Relaxed crystal structures

Cs3NiO2(O2)2 (P-1), relaxed in r2SCAN+U:
{"group": "P-1", "cell": {"a": 10.094, "b": 9.626, "c": 5.347, "alpha": 96.41, "beta": 102.3, "gamma": 110.4}, "sites": [["Ni", "2i", -0.0034, 0.0024, 0.249], ["Cs", "2i", 0.2517, 0.8533, 0.3434], ["Cs", "2i", 0.4109, 0.2591, 0.9751], ["Cs", "2i", 0.1695, 0.3998, 0.3877], ["O", "2i", 0.1283, 0.0864, 0.0813], ["O", "2i", 0.1261, 0.0933, 0.5758], ["O", "2i", 0.5083, 0.0105, 0.1281], ["O", "2i", 0.4988, 0.4483, 0.5733], ["O", "2i", 0.83, 0.3387, 0.2159], ["O", "2i", 0.7768, 0.4173, 0.0615]]}

Cs4NiO5 (Cm), relaxed in r2SCAN+U:
{"group": "Cm", "cell": {"a": 17.65, "b": 10.271, "c": 5.558, "beta": 90.58}, "sites": [["Ni", "2a", 0, 0, 0.25], ["Ni", "2a", -0.0044, 0, 0.7499], ["O", "2a", 0.0644, 0, -0.0122], ["O", "2a", 0.0678, 0, 0.5078], ["O", "2a", 0.9269, 0, 1.0016], ["O", "2a", 0.9299, 0, 0.5017], ["Cs", "2a", 0.1982, 0, 0.2474], ["Cs", "2a", 0.7885, 0, 0.7469], ["Cs", "2a", 0.3655, 0, 0.7471], ["Cs", "2a", 0.6277, 0, 0.2392], ["Cs", "4b", 0.1048, 0.2556, 0.7371], ["Cs", "4b", 0.8972, 0.2415, 0.2464], ["O", "4b", 0.2364, 0.2797, 0.1162], ["O", "4b", 0.2372, 0.2812, 0.3709], ["O", "2a", 0.0082, 0.5, 0.5982], ["O", "2a", 0.0119, 0.5, 0.8671]]}

Cs3NiO2(O2)2 (P-1), relaxed in r2SCAN+U:
{"group": "P-1", "cell": {"a": 10.682, "b": 10.529, "c": 5.364, "alpha": 95.64, "beta": 102.13, "gamma": 125.85}, "sites": [["Ni", "2i", -0.0006, -0.0031, 0.2491], ["Cs", "2i", 0.2112, 0.8025, 0.3178], ["Cs", "2i", 0.425, 0.2295, 0.9765], ["Cs", "2i", 0.1566, 0.3884, 0.3817], ["O", "2i", 0.0923, 0.9656, 0.0384], ["O", "2i", 0.0898, 0.9633, 0.5425], ["O", "2i", 0.5058, 0.0081, 0.1271], ["O", "2i", 0.4878, 0.4547, 0.5844], ["O", "2i", 0.8478, 0.3865, 0.2291], ["O", "2i", 0.8127, 0.458, 0.0686]]}

Cs3NiO2(O2)2 (P-1), relaxed in r2SCAN+U:
{"group": "P-1", "cell": {"a": 10.501, "b": 10.382, "c": 5.159, "alpha": 94.71, "beta": 75.49, "gamma": 123.27}, "sites": [["Ni", "1a", 0, 0, 0], ["Ni", "1b", 0, 0, 0.5], ["Cs", "2i", 0.2198, 0.8184, 0.0964], ["Cs", "2i", 0.4244, 0.2362, 0.5374], ["Cs", "2i", 0.1624, 0.3864, 0.2276], ["O", "2i", 0.1477, 0.0581, 0.1952], ["O", "2i", 0.8963, 0.0333, 0.2974], ["O", "2i", 0.5046, 0.0072, 0.6269], ["O", "2i", 0.5019, 0.4729, 0.1102], ["O", "2i", 0.827, 0.3683, 0.4065], ["O", "2i", 0.8225, 0.4598, 0.2478]]}

Fr3NiO2(O2)2 (P-1), relaxed in r2SCAN+U:
{"group": "P-1", "cell": {"a": 10.339, "b": 10.012, "c": 5.368, "alpha": 95.99, "beta": 102.2, "gamma": 111.68}, "sites": [["Ni", "2i", 0.997, 0.0019, 0.2491], ["Fr", "2i", 0.2465, 0.8521, 0.3432], ["Fr", "2i", 0.4133, 0.2562, 0.9762], ["Fr", "2i", 0.1668, 0.3971, 0.3855], ["O", "2i", 0.1261, 0.0859, 0.0799], ["O", "2i", 0.1242, 0.0917, 0.5751], ["O", "2i", 0.5074, 0.0092, 0.1275], ["O", "2i", 0.4983, 0.4499, 0.5731], ["O", "2i", 0.8279, 0.3392, 0.2187], ["O", "2i", 0.7835, 0.4173, 0.0612]]}

Cs3NiO2(O2)2 (C2/m), relaxed in r2SCAN+U:
{"group": "C2/m", "cell": {"a": 29.178, "b": 6.009, "c": 5.33, "beta": 84.2}, "sites": [["Ni", "4i", 0.0006, 0, 0.2491], ["O", "4i", 0.0422, 0, -0.0177], ["O", "4i", 0.042, 0, 0.4894], ["Cs", "4i", 0.5687, 0, 0.6887], ["Cs", "4i", 0.1312, 0, 0.2019], ["Cs", "4i", 0.7136, 0, 0.756], ["O", "4i", 0.6555, 0, 0.303], ["O", "4i", 0.623, 0, 0.1442], ["O", "4i", 0.2235, 0, 0.8107], ["O", "4i", 0.1925, 0, 0.6445]]}

Cs3NiO2(O2)2 (P-1), relaxed in r2SCAN+U:
{"group": "P-1", "cell": {"a": 9.37, "b": 10.306, "c": 5.351, "alpha": 94.43, "beta": 105.66, "gamma": 109.94}, "sites": [["Ni", "2i", -0.0036, 0.0025, 0.2489], ["Cs", "2i", 0.2345, 0.8181, 0.3167], ["Cs", "2i", 0.4021, 0.2548, 0.98], ["Cs", "2i", 0.147, 0.4013, 0.3755], ["O", "2i", 0.0728, 0.1269, 0.0589], ["O", "2i", 0.0659, 0.1275, 0.5626], ["O", "2i", 0.5069, 0.005, 0.1276], ["O", "2i", 0.5022, 0.4545, 0.581], ["O", "2i", 0.7765, 0.3343, 0.2125], ["O", "2i", 0.8101, 0.4378, 0.0768]]}
